Relaxed structures from a DFT study of these cases:
- an In dangling bond (backed by two As and one O) with added OH near the interface of HfO2 on In-terminated InAs(001)
- an In dangling bond (backed by two As and one O) near the interface of HfO2 on In-terminated InAs(001)

They can include metastable forms and reference structures, such as a clean host or a free molecule. Learned potentials proposed many of the starting structures, and made any amorphous part.

A periodic cell (As40H2Hf42In48O96), relaxed in HSE06:
228
Lattice="12.2171 0 0 0 12.2171 0 -0.5656 0.4822 28.2393" pbc="T T T"
O 0.912 0.743 0.044
In 5.921 3.285 0.232
In 12.069 2.755 0.255
In 8.623 6.89 0.429
In 9.322 11.893 0.447
In 2.886 0.112 0.736
In 2.752 6.548 0.785
As 10.663 7.98 1.633
As 1.216 4.64 1.736
As 7.383 4.909 1.74
As 7.37 10.797 1.785
As 10.387 1.617 1.853
As 4.569 1.696 1.936
As 4.533 8.045 1.881
As 1.319 10.712 2.046
In 11.902 6.239 3.219
In 2.897 3.248 3.272
In 8.869 3.293 3.28
In 9.019 9.299 3.264
In 5.978 0.12 3.431
In 12.003 0.142 3.384
In 5.893 6.348 3.381
In 2.898 9.288 3.522
As 1.349 1.724 4.826
As 10.441 4.745 4.836
As 1.267 7.694 4.848
As 7.448 1.733 4.897
As 4.34 4.798 4.861
As 7.478 7.842 4.868
As 10.439 10.855 4.885
As 4.422 10.87 4.978
In 12.025 3.234 6.346
In 12.002 9.299 6.348
In 2.836 0.204 6.395
In 8.954 0.18 6.419
In 5.868 3.254 6.374
In 2.798 6.26 6.426
In 8.946 6.283 6.383
In 5.954 9.33 6.446
As 10.513 1.706 7.897
As 4.327 1.75 7.927
As 7.378 4.8 7.902
As 4.358 7.806 7.912
As 10.477 7.798 7.914
As 1.334 10.824 7.876
As 1.258 4.77 7.965
As 7.459 10.862 7.988
In 8.973 3.285 9.34
In 5.84 0.179 9.407
In 12.009 12.328 9.385
In 2.805 3.264 9.475
In 5.855 6.307 9.466
In 11.979 6.333 9.507
In 2.85 9.325 9.455
In 8.979 9.282 9.496
As 7.42 1.763 10.795
As 1.239 1.69 10.916
As 10.382 4.825 10.976
As 4.276 4.858 11.012
As 7.39 7.793 11.039
As 10.624 10.726 10.982
As 4.384 10.834 10.979
As 1.301 7.864 11.055
In 8.958 12.346 12.138
In 5.969 3.347 12.321
In 11.899 3.228 12.394
In 2.767 12.361 12.386
In 8.887 6.296 12.624
In 2.77 6.373 12.647
In 5.903 9.336 12.594
In -0.066 9.361 12.78
As 4.418 1.738 13.633
As 10.211 1.712 13.75
As 7.602 10.953 13.847
As 1.185 4.662 14.019
As 7.322 4.701 14.148
As 10.49 7.711 14.218
As 4.272 7.967 14.195
As 1.463 11.061 14.253
In 5.873 12.445 15.122
In 3.025 3.218 15.217
In 11.789 0.436 15.332
In 8.512 2.726 15.52
In 11.47 5.583 15.543
In 5.582 6.115 15.51
In 9.247 9.678 15.494
In 3.221 9.76 15.961
O 10.042 4.159 16.14
O 3.907 4.921 16.055
O 10.96 10.832 16.062
O 5.069 10.88 16.183
O 6.684 1.719 16.43
O 2.651 1.741 16.551
O -0.184 1.999 16.788
O 7.599 9.319 16.772
H 7.778 8.42 17.096
O 9.402 1.712 17.217
O 1.572 9.27 17.308
O 10.863 8.349 17.602
O 11.759 5.38 17.697
O 5.615 6.319 17.668
O 8.36 6.681 17.708
Hf -0.311 10.085 17.733
Hf 10.69 3.243 17.837
O 4.179 9.069 17.79
Hf 1.433 1.7 18.009
Hf 3.861 5.275 18.07
Hf 5.833 10.308 18.064
Hf 5.865 1.821 18.287
O 4.682 3.344 18.297
O 0.769 11.949 18.276
O 5 12.264 18.443
O 2.272 3.917 18.55
Hf 10.204 6.73 18.539
O 7.581 11.401 18.612
O 2.296 6.537 18.667
O 10.134 10.886 18.654
Hf 9.117 0.493 18.844
O 9.698 4.607 19.135
Hf 7.004 6.787 19.098
Hf 2.625 8.68 19.054
O 0.099 3.106 19.195
O 6.889 8.845 19.228
O 7.574 2.024 19.291
Hf 0.776 5.176 19.434
O 2.615 1.283 19.625
O 10.042 2.144 19.665
O 0.447 9.626 19.665
O 2.901 10.583 19.736
Hf 8.657 9.966 19.8
O 9.058 7.779 19.927
O 4.36 5.107 20.043
O 11.761 6.862 19.974
O 7.227 5.053 20.124
Hf 3.471 3.204 20.222
O 4.372 7.879 20.153
O 5.356 10.45 20.166
O 5.053 1.882 20.399
Hf 8.471 3.493 20.352
Hf 1.231 11.505 20.371
Hf 4.271 12.1 20.39
O 11.746 12.537 20.59
O 9.033 11.856 20.791
O 2.144 4.922 20.981
Hf 11.552 2.38 21.115
O 1.86 7.87 21.074
Hf -0.04 8.426 21.257
O 10.242 9.542 21.28
O -0.283 4.534 21.403
Hf 3.482 6.516 21.411
Hf 5.656 8.922 21.438
O 6.896 7.284 21.507
O 7.704 9.762 21.741
O 1.254 2.528 21.805
O 2.67 12.185 21.781
O 5.832 12.334 21.873
O 9.739 3.235 22.007
O 6.981 3.274 22.046
Hf 8.895 7.938 22.046
O 8.891 5.839 22.072
Hf 10.608 11.512 22.116
O 0.42 10.455 22.169
O 3.745 2.903 22.257
Hf 6.917 5.291 22.373
O 5.012 5.606 22.521
Hf 5.515 1.935 22.578
O 11.198 1.178 22.723
O 10.879 7.444 22.664
O 4.252 8.07 22.74
Hf 10.579 5.091 22.83
Hf 1.438 4.467 22.876
Hf 2.341 1.444 23.196
O 5.599 10.111 23.199
Hf 7.166 11.407 23.163
O 2.742 5.894 23.302
O 9.06 12.242 23.459
O 0.106 5.622 23.839
Hf 9.852 1.944 24.002
O 8.629 8.045 24.006
O 4.099 1.044 24.073
O 6.713 1.064 24.074
O 11.102 3.515 24.148
O 10.874 10.622 24.07
O 1.045 0.422 24.348
O 1.904 3.155 24.305
O 6.879 5.341 24.376
Hf 4.529 6.153 24.425
Hf 0.752 10.593 24.385
Hf 4.292 9.256 24.524
O 9.855 5.741 24.703
O 0.406 8.59 24.714
O 2.772 10.582 24.696
Hf 10.616 7.833 24.82
O 8.402 3.025 24.906
O 7.76 10.523 24.967
O 5.776 7.824 25.05
O 3.208 7.659 25.25
O 4.147 4.545 25.405
O 10.66 0.946 25.539
Hf 11.611 4.816 25.726
Hf 7.494 8.573 25.732
Hf 9.615 11.204 25.654
Hf 7.013 1.82 25.947
Hf 8.282 4.869 25.908
Hf 3.917 12.24 25.984
Hf 1.375 7.378 26.114
O 9.716 9.136 26.051
O 5.046 10.428 26.05
O 1.402 5.348 26.182
Hf 0.37 1.008 26.294
Hf 2.561 3.67 26.28
O 11.561 6.824 26.257
O 0.278 11.12 26.337
O 2.448 1.447 26.485
O 0.296 3.133 26.582
O 8.105 6.75 26.644
O 8.232 0.491 26.65
O 5.295 1.236 26.664
O 6.924 3.627 26.987
O 10.06 4.339 26.98
H 2.904 6.723 27.438
O 6.926 8.895 27.67
O 10.11 11.182 27.67
O 1.017 8.457 27.76
O 3.519 11.497 27.857
O 3.417 4.057 27.968
In -0.373 10.041 28.185
In 5.19 10.113 28.209
